Relaxed point defects in NdBN3H3 (P63/m)

Each is one defect in a periodic cell, named by the atoms that it adds and removes. Nearby atoms may have rearranged, and its site needn't be the most stable one. Unless it was free, the lattice is the bulk crystal's, which may come from another functional.

N in place of one B atom (B15H48N49Nd16, charge +2), relaxed in r2SCAN:
128
Lattice="-5.3491 -9.2648 0 -10.6981 0 0 0 0 -13.9862" pbc="T T T"
Nd -13.118 -4.324 -13.976
H -13.648 -8.817 -12.687
H -6.137 -2.276 -12.742
H -9.605 -2.829 -12.509
B -8.002 -1.55 -12.467
N -6.555 -1.38 -12.473
N -8.887 -0.375 -12.519
H -8.295 -8.754 -12.356
H -14.348 -6.935 -12.435
N -8.587 -2.899 -12.382
N -3.526 -0.332 -12.382
N -5.355 -6.178 -12.262
N -4.048 -5.996 -12.341
H -5.556 -4.32 -12.333
N -5.853 -7.401 -12.217
N -6.167 -5.134 -12.221
H -4.313 -2.728 -12.241
B -2.684 -1.506 -12.224
N -1.219 -1.387 -12.209
H -6.858 -7.269 -12.071
N -9.297 -6.043 -12.105
N -3.305 -2.833 -12.088
B -10.756 -6.234 -12.012
N -11.64 -5.055 -12.024
H -11.053 -4.212 -11.979
H -11.503 -2.308 -12.018
N -11.305 -7.578 -11.943
H -8.87 -6.944 -11.872
H -12.302 -7.538 -11.718
Nd -5.302 -0.34 -10.522
Nd -10.372 -0.229 -10.491
Nd -8.276 -4.455 -10.371
Nd -2.755 -4.534 -10.308
H -2.305 -0.514 -9.265
H -6.443 -6.444 -9.237
N -7.066 -8.95 -9.124
H -9.89 -7.121 -9.066
N -7.451 -6.423 -9.052
B -7.975 -7.795 -9.037
H -11.812 -6.54 -8.987
N -12.495 -8.952 -8.924
N -9.417 -8.015 -8.9
B -13.385 -7.795 -8.797
N -12.807 -6.444 -8.755
H -7.694 -0.547 -8.815
N -14.834 -7.998 -8.726
N -6.775 -3.397 -8.699
N -12.127 -3.307 -8.693
H -1.851 -2.374 -8.724
N -10.034 -1.893 -8.737
H -4.612 -7.1 -8.611
B -10.671 -3.203 -8.624
N -9.84 -4.396 -8.483
N -4.419 -4.336 -8.454
B -5.328 -3.188 -8.543
H -7.22 -2.485 -8.548
N -4.795 -1.826 -8.522
H -10.41 -5.244 -8.43
H -4.962 -5.203 -8.384
H -9.07 -1.957 -8.398
H -3.804 -1.855 -8.263
Nd -0.262 -0.082 -7.064
Nd -10.743 -9.088 -7.031
Nd -7.858 -4.984 -6.939
Nd -13.132 -4.764 -6.846
H -9.575 -2.944 -5.79
H -13.709 -8.848 -5.627
N -8.574 -2.943 -5.572
N -6.002 -7.441 -5.491
H -14.186 -7.002 -5.464
H -4.184 -2.833 -5.478
H -6.142 -2.242 -5.516
B -8.065 -1.574 -5.491
N -8.963 -0.409 -5.533
N -3.567 -0.416 -5.394
H -8.383 -8.808 -5.309
H -7.009 -7.372 -5.313
B -5.345 -6.154 -5.266
N -6.622 -1.358 -5.318
N -3.887 -6.088 -5.235
N -3.196 -2.916 -5.216
B -2.65 -1.549 -5.223
N -11.23 -7.501 -5.102
N -6.15 -4.954 -5.061
H -5.559 -4.119 -5.084
N -1.215 -1.295 -5.084
B -10.677 -6.146 -4.992
N -9.22 -5.941 -5.025
H -12.235 -7.459 -4.898
N -11.599 -5.012 -4.888
H -11.414 -2.172 -4.905
H -8.795 -6.847 -4.797
H -11.069 -4.148 -4.735
Nd -15.854 -9.001 -3.627
Nd -7.992 -4.268 -3.522
Nd -5.323 -0.166 -3.516
Nd -2.944 -4.665 -3.408
H -1.913 -2.226 -2.203
H -9.892 -6.947 -2.136
H -6.433 -6.257 -2.077
H -10.487 -5.015 -1.958
N -10.093 -1.682 -1.995
H -2.315 -0.341 -2.045
N -12.489 -8.759 -1.868
N -7.076 -8.77 -1.944
N -9.429 -7.826 -1.88
B -7.979 -7.612 -1.933
N -7.447 -6.247 -1.931
N -12.189 -3.104 -1.892
B -10.733 -2.993 -1.9
H -9.073 -1.78 -1.949
H -7.682 -0.363 -1.831
N -9.914 -4.194 -1.746
N -14.837 -7.847 -1.578
B -13.39 -7.626 -1.648
H -11.82 -6.345 -1.648
N -12.834 -6.271 -1.515
N -6.835 -3.237 -1.465
B -5.379 -3.027 -1.458
N -4.832 -1.672 -1.534
H -4.616 -6.961 -1.379
N -4.465 -4.178 -1.401
H -3.816 -1.713 -1.401
H -5.017 -5.029 -1.258
H -7.258 -2.327 -1.245
Nd -10.808 -0.215 -0.18
Nd -8.274 -4.812 -0.083
Nd -10.721 -8.948 -0.015
